Relaxed point defects in S2In2BiAs (P3m1)

Each is one defect in a periodic cell, named by the atoms that it adds and removes. Nearby atoms may have rearranged, and its site needn't be the most stable one. Unless it was free, the lattice is the bulk crystal's, which may come from another functional.

S in place of one Bi atom (As9Bi8In18S19, charge -1), loosely relaxed in r2SCAN+rVV10:
54
Lattice="11.8031 0 0 5.9015 10.2218 0 0 0 12.5566" pbc="T T T"
S 13.651 3.398 0.035
S 11.843 6.831 0.048
S 7.846 0.085 0.082
S 4.005 6.722 0.052
S 9.752 10.121 0.08
S 17.655 10.177 0.076
In 7.615 2.583 0.961
In 6.076 5.312 0.969
In 3.862 2.237 1.053
In 9.843 5.71 1.111
In 13.809 5.665 1.148
In 15.673 9.015 1.149
In 11.81 9.117 1.148
In 11.707 2.247 1.159
In 7.789 8.999 1.209
In 7.862 2.249 3.808
In 5.894 5.802 3.826
In 3.993 2.331 3.869
In 11.782 2.272 3.941
In 9.816 5.694 3.926
In 11.798 9.099 3.947
In 13.789 5.673 3.954
In 15.681 9.039 3.964
In 7.852 9.068 3.995
S 5.924 3.461 5.02
S 7.84 0.012 5.14
S 11.76 0 5.084
S 3.929 0.068 5.061
S 1.989 3.378 5.07
S 9.821 3.424 5.077
S 11.804 6.813 5.095
S 7.917 6.828 5.184
S 15.694 6.802 5.206
Bi 9.888 1.124 8.091
Bi 11.885 4.528 8.107
Bi 7.889 4.552 8.13
Bi 5.925 8.012 8.101
Bi 13.789 7.966 8.119
Bi 9.879 8.068 8.114
S 1.765 1.044 8.279
Bi 5.889 1.209 8.316
Bi 3.984 4.44 8.337
As 11.984 2.125 9.573
As 9.871 5.723 9.629
As 7.842 9.357 9.574
As 7.984 2.294 9.709
As 13.778 5.719 9.706
As 5.97 5.762 9.699
As 11.856 9.076 9.734
As 15.748 9.094 9.671
As 4.027 2.261 10.063
S 5.451 3.106 11.849
S 9.841 3.447 12.533
S 7.91 6.839 12.502

S in place of one Bi atom (As9Bi8In18S19, charge -3), loosely relaxed in r2SCAN+rVV10:
54
Lattice="11.8031 0 0 5.9015 10.2218 0 0 0 12.5566" pbc="T T T"
S 11.722 0.018 0.048
S 5.826 3.271 0.047
S 9.851 3.26 0.014
S 4.025 6.73 0.091
S 11.686 6.732 0.125
S 13.704 10.069 0.135
S 1.968 3.349 0.18
S 9.732 10.143 0.175
In 9.33 5.675 0.877
In 6.327 5.696 0.985
In 7.838 2.193 1.102
In 7.661 8.668 1.11
In 13.767 5.682 1.161
In 11.674 8.991 1.245
In 15.768 9.004 1.19
In 3.918 2.159 1.298
In 11.781 2.201 1.262
In 5.976 5.788 3.832
In 9.779 5.84 3.752
In 7.877 2.338 3.915
In 7.922 9.516 3.904
In 11.783 2.263 4.043
In 13.797 5.732 3.955
In 15.788 9.112 3.995
In 3.997 2.246 4.087
In 11.784 9.141 4.059
S 7.887 7.033 5.016
S 7.909 0.066 5.119
S 9.804 3.534 5.06
S 13.786 3.452 5.11
S 3.958 6.841 5.149
S 11.825 6.827 5.125
S 5.977 3.487 5.15
S 11.676 0.068 5.315
S 4.139 0.098 5.447
Bi 5.886 1.131 8.036
Bi 9.956 1.122 8.043
Bi 3.904 4.527 7.952
Bi 11.854 4.499 7.995
Bi 13.754 7.999 8.02
Bi 7.903 4.512 8.093
S 2.014 1.375 8.178
Bi 5.972 7.886 8.196
Bi 9.788 7.915 8.164
As 3.723 2.227 9.46
As 12.11 2.166 9.505
As 13.783 5.705 9.53
As 7.941 2.228 9.626
As 5.854 5.543 9.626
As 9.921 5.58 9.628
As 11.793 9.102 9.611
As 15.734 9.089 9.599
As 7.886 8.936 9.93
S 7.894 7.209 11.464

S in place of one Bi atom (As9Bi8In18S19, charge -2, atomic moments summing to 0.5 μB), relaxed in r2SCAN+rVV10:
54
Lattice="11.8031 0 0 5.9015 10.2218 0 0 0 12.5566" pbc="T T T"
S 5.882 3.311 -0.001
S 3.909 0.036 0.113
S 11.754 0.06 0.079
S 1.977 3.408 0.108
S 4.029 6.758 0.07
S 11.673 6.76 0.101
S 13.748 10.098 0.083
In 9.362 5.674 0.925
In 6.324 5.713 0.961
In 7.863 2.202 1.094
In 13.762 5.723 1.137
In 7.8 8.943 1.094
In 3.947 2.279 1.247
In 11.791 2.295 1.217
In 11.723 9.029 1.193
In 15.778 9.021 1.178
In 5.92 5.726 3.807
In 9.838 5.741 3.783
In 7.877 2.306 3.912
In 13.794 5.739 3.944
In 7.91 9.221 3.922
In 3.97 2.265 4.035
In 11.807 2.29 4.001
In 11.809 9.1 4
In 15.772 9.09 3.977
S 7.883 6.897 5.029
S 7.899 0.039 5.111
S 5.952 3.435 5.131
S 9.822 3.451 5.095
S 13.789 3.459 5.105
S 3.956 6.84 5.148
S 11.826 6.827 5.135
S 11.782 0.029 5.175
S 4.026 0.03 5.254
Bi 9.95 1.058 8.039
Bi 3.901 4.527 8.029
Bi 5.846 1.068 8.054
Bi 7.879 4.504 8.064
Bi 11.822 4.504 8.075
Bi 13.732 7.966 8.13
S 2.003 1.393 8.157
Bi 5.93 7.906 8.261
Bi 9.765 7.935 8.263
As 12.086 2.128 9.506
As 3.71 2.198 9.485
As 7.91 2.2 9.566
As 13.77 5.665 9.631
As 5.878 5.536 9.653
As 9.86 5.558 9.667
As 11.778 9.097 9.712
As 15.706 9.093 9.686
As 7.836 8.975 9.983
S 7.849 7.356 11.64
S 9.846 3.29 12.527

S in place of one In atom (As9Bi9In17S19, charge -1), loosely relaxed in r2SCAN+rVV10:
54
Lattice="11.8031 0 0 5.9015 10.2218 0 0 0 12.5566" pbc="T T T"
S 7.877 0.041 0
S 7.986 6.641 0.031
S 10.104 3.206 0.532
In 3.823 2.318 0.928
In 7.79 9.084 0.863
In 13.774 5.553 0.987
In 15.871 9.159 0.952
In 5.886 5.665 1.051
In 11.823 9.079 1.079
In 7.787 2.267 1.177
In 9.943 5.706 1.284
S 11.131 1.975 1.837
In 3.897 2.31 3.746
In 7.84 9.176 3.696
In 13.745 5.761 3.794
In 15.737 9.133 3.755
In 5.865 5.714 3.855
In 11.804 9.13 3.879
In 7.786 2.33 3.963
In 9.809 5.8 4.05
In 11.618 2.433 4.24
S 7.896 0.027 5.035
S 11.795 0.044 4.998
S 3.895 0.052 4.959
S 13.753 3.479 5.001
S 15.716 6.877 5.001
S 7.786 6.963 5.021
S 5.789 3.461 5.068
S 11.839 6.892 5.115
S 9.651 3.559 5.277
Bi 7.865 4.574 8.148
Bi 13.792 7.945 8.078
Bi 5.929 1.136 8.16
Bi 9.904 1.122 8.157
Bi 3.947 4.521 8.21
Bi 11.853 4.493 8.178
Bi 5.921 7.935 8.205
Bi 9.886 7.905 8.183
Bi 1.984 1.095 8.26
As 7.926 2.288 9.662
As 9.869 5.608 9.716
As 5.913 5.663 9.747
As 13.78 5.721 9.698
As 11.864 9.068 9.682
As 15.724 9.076 9.694
As 3.979 2.244 9.756
As 11.816 2.264 9.798
As 7.918 9.008 9.759
S 5.92 9.863 12.069
S 13.743 3.403 12.409
S 5.925 3.401 12.493
S 11.788 6.8 12.539
S 15.719 6.791 12.528
S 9.877 10.198 12.493

S in place of one In atom (As9Bi9In17S19, charge -3), loosely relaxed in r2SCAN+rVV10:
54
Lattice="11.8031 0 0 5.9015 10.2218 0 0 0 12.5566" pbc="T T T"
S 7.927 6.7 0.018
S 3.899 0.024 0.094
S 5.969 3.341 0.092
S 9.897 3.346 0.059
S 11.797 6.779 0.095
S 13.797 10.214 0.113
S 15.709 6.807 0.183
In 11.996 2.092 0.695
In 7.808 8.984 1.123
In 3.9 2.326 1.218
In 5.934 5.629 1.19
In 13.739 5.583 1.244
In 11.784 9.082 1.154
In 7.932 2.253 1.284
In 9.863 5.602 1.28
In 15.805 9.12 1.256
S 12.524 1.839 2.997
In 7.53 9.61 3.822
In 11.723 9.164 3.933
In 3.716 2.471 4
In 5.948 5.754 3.994
In 7.977 2.401 4.08
In 13.695 5.54 4.056
In 9.754 5.635 4.087
In 15.833 9.225 4.071
S 3.829 0.116 4.986
S 15.683 6.852 4.993
S 7.861 6.994 5.008
S 7.817 0.048 5.089
S 5.9 3.463 5.083
S 11.766 6.897 5.074
S 9.79 3.5 5.311
S 2.149 3.607 5.533
S 5.823 9.92 5.59
Bi 9.805 1.141 7.946
Bi 1.948 1.09 7.966
Bi 5.879 1.141 8.023
Bi 11.774 4.579 7.983
Bi 9.797 7.932 8.047
Bi 13.751 7.949 7.994
Bi 3.979 4.578 8.177
Bi 7.759 4.594 8.193
Bi 5.871 7.787 8.2
As 11.786 2.276 9.475
As 3.897 2.213 9.579
As 7.865 2.217 9.587
As 9.839 5.672 9.618
As 13.716 5.716 9.587
As 7.848 9.086 9.598
As 11.788 9.083 9.559
As 15.675 9.123 9.559
As 5.865 5.621 9.931
S 5.873 9.986 12.305
S 2.112 3.489 12.359

S in place of one In atom (As9Bi9In17S19, charge -5), relaxed in r2SCAN+rVV10:
54
Lattice="11.8031 0 0 5.9015 10.2218 0 0 0 12.5566" pbc="T T T"
S 13.65 3.331 0.029
S 7.902 6.861 0.125
In 7.909 2.367 0.997
In 9.878 5.475 0.984
In 13.756 5.553 1.028
In 5.865 5.665 1.039
In 15.836 9.08 0.997
In 7.698 9.257 1.01
In 3.809 2.316 1.058
In 11.779 9.083 1.054
S 10.844 1.722 3.086
In 8.341 2.352 3.738
In 16.029 9.445 3.744
In 4.053 2.401 3.823
In 9.962 5.606 3.773
In 5.937 5.707 3.846
In 13.931 5.725 3.798
In 11.888 9.154 3.839
In 7.853 9.266 3.802
S 8.014 6.912 4.731
S 7.969 0.068 4.931
S 6.031 3.44 4.948
S 4.009 6.926 4.93
S 11.903 6.857 4.94
S 4.012 0.083 4.975
S 2.208 3.56 5.027
S 9.42 3.866 5.432
In 11.675 2.196 5.504
S 6.061 9.588 5.461
Bi 5.912 1.16 7.946
Bi 9.816 7.927 7.958
Bi 13.811 7.898 7.998
Bi 1.927 1.137 8.08
Bi 9.891 1.125 8.103
Bi 11.796 4.48 8.117
Bi 3.987 4.568 8.203
Bi 7.774 4.606 8.201
Bi 5.909 7.782 8.239
As 11.804 9.087 9.466
As 3.977 2.206 9.608
As 7.852 2.23 9.598
As 9.831 5.731 9.628
As 7.911 9.045 9.622
As 15.708 9.049 9.642
As 11.815 2.246 9.743
As 13.752 5.697 9.661
As 5.877 5.608 9.929
S 9.627 3.471 12.194
S 5.847 10.042 12.209
S 3.916 0.009 12.514
S 5.811 3.384 12.499
S 11.803 6.809 12.511
S 15.684 6.765 12.47
S 13.753 10.22 12.548

S in place of one In atom (As9Bi9In17S19, charge -4, atomic moments summing to 0.6 μB), loosely relaxed in r2SCAN+rVV10:
54
Lattice="11.8031 0 0 5.9015 10.2218 0 0 0 12.5566" pbc="T T T"
S 13.638 3.325 0.011
S 7.906 6.847 0.122
In 7.906 2.378 0.975
In 9.877 5.474 0.995
In 13.754 5.539 1.027
In 5.863 5.661 1.026
In 15.847 9.08 0.966
In 7.704 9.236 1.005
In 3.794 2.317 1.058
In 11.801 9.093 1.06
S 10.822 1.712 2.98
In 8.287 2.355 3.734
In 16.008 9.409 3.727
In 4.023 2.366 3.84
In 9.937 5.612 3.799
In 5.911 5.696 3.829
In 13.895 5.718 3.813
In 7.86 9.219 3.81
In 11.897 9.151 3.845
S 7.964 6.876 4.806
S 7.985 0.072 4.932
S 3.999 6.922 4.94
S 4.003 0.054 4.987
S 6.017 3.434 4.953
S 11.881 6.855 4.96
S 2.161 3.533 5.098
In 11.675 2.192 5.297
S 9.524 3.787 5.471
S 6.059 9.738 5.472
Bi 5.914 1.175 7.936
Bi 9.857 7.954 7.939
Bi 13.808 7.903 7.981
Bi 9.906 1.138 8.13
Bi 1.938 1.137 8.157
Bi 11.809 4.5 8.189
Bi 3.975 4.565 8.212
Bi 7.787 4.628 8.175
Bi 5.932 7.794 8.213
As 11.829 9.111 9.466
As 3.997 2.209 9.631
As 7.857 2.26 9.58
As 9.82 5.771 9.626
As 7.942 9.018 9.627
As 15.726 9.043 9.619
As 13.766 5.728 9.681
As 11.812 2.251 9.815
As 5.876 5.618 9.907
S 9.627 3.486 12.178
S 5.87 10.024 12.176
S 3.922 0.004 12.538
S 7.863 0.008 12.536
S 5.799 3.381 12.489
S 11.802 6.811 12.538
S 15.679 6.758 12.464

S in place of one As atom (As8Bi9In18S19, charge +1), relaxed in r2SCAN+rVV10:
54
Lattice="11.8031 0 0 5.9015 10.2218 0 0 0 12.5566" pbc="T T T"
S 5.882 3.377 0.012
S 9.826 3.385 0.002
S 13.75 3.385 0.005
S 7.859 6.797 0.009
S 11.785 6.812 0.018
S 15.712 6.797 0.009
S 9.833 10.188 0.033
S 13.743 10.191 0.031
In 3.91 2.246 1.13
In 11.786 2.249 1.126
In 7.856 2.251 1.129
In 5.882 5.658 1.116
In 9.825 5.657 1.128
In 13.745 5.657 1.125
In 7.848 9.068 1.133
In 15.726 9.069 1.129
In 11.788 9.062 1.175
In 3.944 2.273 3.934
In 7.87 2.275 3.932
In 11.807 2.265 3.925
In 5.91 5.675 3.92
In 9.839 5.673 3.932
In 13.783 5.672 3.93
In 7.873 9.074 3.936
In 15.75 9.077 3.933
In 11.812 9.082 3.99
S 0.01 0 5.103
S 3.926 0.01 5.133
S 7.9 0.013 5.129
S 1.973 3.404 5.1
S 5.91 3.413 5.103
S 9.842 3.405 5.101
S 3.947 6.811 5.1
S 7.876 6.808 5.104
S 11.814 6.792 5.137
Bi 1.994 1.095 8.092
Bi 5.905 1.13 8.114
Bi 9.814 1.119 8.091
Bi 3.933 4.531 8.133
Bi 7.843 4.536 8.144
Bi 11.785 4.571 8.091
Bi 5.896 7.91 8.141
Bi 9.838 7.95 8.098
Bi 13.776 7.952 8.103
S 11.814 2.269 9.442
As 11.804 9.077 9.644
As 3.911 2.249 9.675
As 7.893 2.251 9.681
As 5.883 5.658 9.715
As 9.834 5.67 9.669
As 13.742 5.666 9.658
As 7.862 9.082 9.672
As 15.744 9.108 9.67
S 17.692 10.204 12.554

S in place of one As atom (As8Bi9In18S19, charge -1), relaxed in r2SCAN+rVV10:
54
Lattice="11.8031 0 0 5.9015 10.2218 0 0 0 12.5566" pbc="T T T"
S 9.784 3.285 0.037
S 7.864 6.791 0.023
S 15.716 6.8 0.039
S 1.993 3.299 0.057
S 5.909 3.325 0.104
S 13.668 10.112 0.094
S 17.656 10.154 0.074
In 9.891 5.616 1.036
In 13.68 5.635 1.047
In 11.786 2.223 1.148
In 5.89 5.644 1.115
In 7.896 9.075 1.143
In 3.946 2.144 1.209
In 7.844 2.121 1.238
In 11.641 8.698 1.188
In 15.648 9.063 1.197
In 9.964 5.818 3.841
In 11.809 2.327 3.947
In 5.926 5.705 3.903
In 13.703 5.818 3.859
In 7.909 2.235 4.039
In 3.935 2.268 4.01
In 7.926 9.149 3.95
In 15.736 9.163 4.014
In 11.876 9.617 3.983
S 3.945 6.828 5.05
S 7.923 6.836 5.022
S 0.045 0.036 5.097
S 5.924 3.459 5.101
S 9.888 3.545 5.073
S 13.752 3.537 5.058
S 11.835 7.023 5.067
S 3.731 0.12 5.381
S 8.221 0.172 5.535
Bi 5.888 1.108 8.02
Bi 9.881 1.17 7.966
Bi 9.845 7.936 8.036
Bi 13.767 7.933 8.043
Bi 1.946 1.164 8.079
Bi 3.94 4.524 8.07
Bi 7.829 4.545 8.06
Bi 5.901 7.904 8.067
Bi 11.793 4.517 8.161
As 7.9 2.223 9.542
As 15.74 9.143 9.543
As 3.938 2.242 9.611
S 11.848 2.299 9.597
As 9.786 5.673 9.633
As 13.786 5.666 9.635
As 7.865 9.086 9.588
As 11.804 9.077 9.587
As 5.88 5.656 9.658
S 11.791 6.481 12.193
S 9.794 10.196 12.517

As in place of one S atom (As21Bi20In40S39, charge -1), relaxed in r2SCAN+rVV10:
120
Lattice="7.8687 -13.629 0 -9.8359 -3.4073 -12.5566 9.8359 -3.4073 -12.5566" pbc="T T T"
S 5.907 -17.037 -25.1
S 1.952 -10.186 -25.103
S -0.007 -6.798 -25.008
In 5.902 -14.779 -21.212
In 3.936 -11.368 -21.216
In 7.872 -18.257 -21.068
In 1.905 -7.927 -21.068
S 7.875 -13.637 -20.054
S 5.908 -10.23 -20.054
S 5.871 -17 -20.018
S 9.872 -16.995 -20.018
S 3.942 -13.635 -20.046
S 1.996 -10.286 -20.023
S 3.996 -6.822 -20.026
As 0.003 -6.832 -19.654
Bi 3.928 -15.898 -16.952
Bi 7.875 -15.89 -17
Bi 11.828 -15.893 -16.956
Bi 1.968 -12.497 -16.954
Bi 5.907 -12.489 -16.977
Bi 9.845 -12.484 -16.974
Bi 0.006 -9.118 -17.006
Bi 3.949 -9.086 -17
Bi 7.885 -9.075 -16.966
Bi -1.994 -5.657 -16.995
Bi 2.012 -5.652 -17.003
Bi 5.92 -5.66 -16.949
As -1.945 -7.948 -15.478
As 1.967 -7.947 -15.488
As 0.01 -4.557 -15.484
As 1.97 -14.767 -15.403
As 5.917 -14.769 -15.437
As 9.838 -14.77 -15.439
As 0.014 -11.377 -15.4
As 3.945 -11.353 -15.437
As 7.874 -11.36 -15.429
As 5.903 -7.958 -15.435
As -3.941 -4.537 -15.4
As 3.959 -4.535 -15.404
S 5.892 -17.016 -12.569
S 9.828 -17.015 -12.57
S -0.025 -13.623 -12.561
S 3.915 -13.62 -12.555
S 7.859 -13.611 -12.555
S 11.803 -13.617 -12.552
S -1.977 -10.206 -12.57
S 1.961 -10.204 -12.567
S 5.89 -10.209 -12.565
S 9.829 -10.201 -12.553
S -3.943 -6.798 -12.572
S -0.006 -6.797 -12.568
S 3.929 -6.797 -12.573
S 1.938 -17.021 -12.542
S 13.78 -17.02 -12.542
S 7.864 -6.78 -12.543
In -3.94 -11.358 -11.455
In -0.009 -11.358 -11.461
In -5.917 -7.934 -11.459
In -1.976 -7.938 -11.458
In 1.967 -7.935 -11.455
In 5.902 -7.933 -11.453
In -3.952 -4.525 -11.459
In -0.006 -4.526 -11.457
In 3.937 -4.525 -11.458
In 1.939 -14.755 -11.432
In 5.89 -14.752 -11.446
In 9.833 -14.752 -11.445
In 13.777 -14.756 -11.425
In 3.924 -11.349 -11.45
In 7.862 -11.338 -11.445
In 11.803 -11.343 -11.445
In 9.83 -7.926 -11.433
In -1.967 -14.737 -11.321
In -7.864 -4.536 -11.32
In 7.852 -4.534 -11.32
In 0.007 -11.369 -8.66
In -1.965 -7.96 -8.655
In 1.976 -7.951 -8.653
In 5.9 -7.966 -8.653
In -3.927 -4.548 -8.658
In 0.006 -4.547 -8.655
In 3.937 -4.542 -8.656
In 1.959 -14.778 -8.625
In 5.902 -14.777 -8.643
In 9.842 -14.773 -8.643
In 13.778 -14.775 -8.62
In 3.931 -11.372 -8.647
In 7.871 -11.365 -8.643
In 11.81 -11.362 -8.643
In 9.836 -7.951 -8.625
In 7.935 -4.518 -8.512
S 3.943 -13.637 -7.482
S 7.87 -13.641 -7.487
S 11.795 -13.63 -7.479
S 1.971 -10.217 -7.493
S 5.894 -10.243 -7.487
S 9.837 -10.242 -7.483
S 7.839 -6.881 -7.467
S 0.002 -6.82 -7.495
S 3.935 -6.816 -7.492
S -1.952 -3.421 -7.488
S 1.96 -3.417 -7.487
S 5.846 -3.411 -7.465
Bi 5.919 -12.492 -4.391
Bi 9.839 -12.489 -4.387
Bi 3.95 -9.082 -4.411
Bi 7.886 -9.094 -4.387
Bi 1.975 -5.67 -4.408
Bi 5.906 -5.675 -4.434
Bi 0.011 -2.256 -4.397
Bi 3.934 -2.25 -4.39
As 3.954 -11.35 -2.855
As 1.979 -7.953 -2.87
As 5.912 -7.943 -2.874
As 0.013 -4.541 -2.859
As 3.95 -4.547 -2.875
As 7.876 -11.367 -2.839
As -1.948 -1.137 -2.842
As 1.967 -1.135 -2.841
S 3.927 -6.801 -0.014
